Relaxed structures: Mo(110) on WC-ended W2C(110) (ζ-Fe2N structure)

The metal film is strained to fit the substrate, and the learned potential PET-MAD placed it. DFT then relaxed the substrate's upper half and the film's two nearest planes, with the rest of the film rigid.

The substrate's slab alone (12 C and 24 W atoms), relaxed in r2SCAN+rVV10:
36
Lattice="0 5.1952 0 -7.6788 0 0 0 0 29.8756" pbc="T T F"
C -6.541 1.214 5.5
C -2.702 1.382 5.501
W -0.802 0.579 5.801
W -4.642 2.018 5.8
C -4.028 3.89 6.342
C -0.188 3.902 6.342
W -2.106 3.062 6.638
W -5.946 4.73 6.638
W -3.293 0.368 7.41
W -7.132 2.228 7.411
W -4.407 3.017 8.35
W -0.568 4.775 8.35
W -5.637 0.405 9.237
W -1.797 2.193 9.237
C -7.544 1.325 9.292
C -3.704 1.272 9.292
W -6.804 3.019 10.249
C -4.875 3.896 10.202
C -1.036 3.896 10.202
W -2.965 4.774 10.249
W -0.284 0.406 11.167
W -4.123 2.191 11.167
W -1.591 3.028 12.065
W -5.43 4.764 12.066
W -2.724 0.323 13.004
C -4.646 1.313 12.963
C -0.807 1.284 12.963
W -6.564 2.274 13.004
W -3.816 3.024 13.974
W -7.655 4.769 13.974
W -5.239 0.475 14.722
W -1.4 2.123 14.722
W -6.257 3.069 15.49
W -2.419 4.723 15.49
C -0.635 3.733 15.749
C -4.474 4.06 15.751

The strained film alone (24 Mo atoms), relaxed in r2SCAN+rVV10:
24
Lattice="0 5.1952 0 -7.6788 0 0 0 0 29.8756" pbc="T T F"
Mo -3.967 0.218 17.867
Mo -1.407 1.084 17.867
Mo -6.527 1.95 17.867
Mo -3.967 2.816 17.867
Mo -1.407 3.681 17.867
Mo -6.527 4.547 17.867
Mo -0.126 0.216 20.076
Mo -5.246 1.082 20.076
Mo -2.686 1.948 20.076
Mo -0.126 2.814 20.076
Mo -5.246 3.68 20.076
Mo -2.686 4.546 20.076
Mo -3.966 0.213 22.361
Mo -1.407 1.079 22.361
Mo -6.526 1.945 22.361
Mo -3.966 2.811 22.361
Mo -1.407 3.676 22.361
Mo -6.526 4.542 22.361
Mo -0.127 0.213 24.584
Mo -5.246 1.079 24.584
Mo -2.686 1.945 24.584
Mo -0.127 2.81 24.584
Mo -5.246 3.676 24.584
Mo -2.686 4.542 24.584
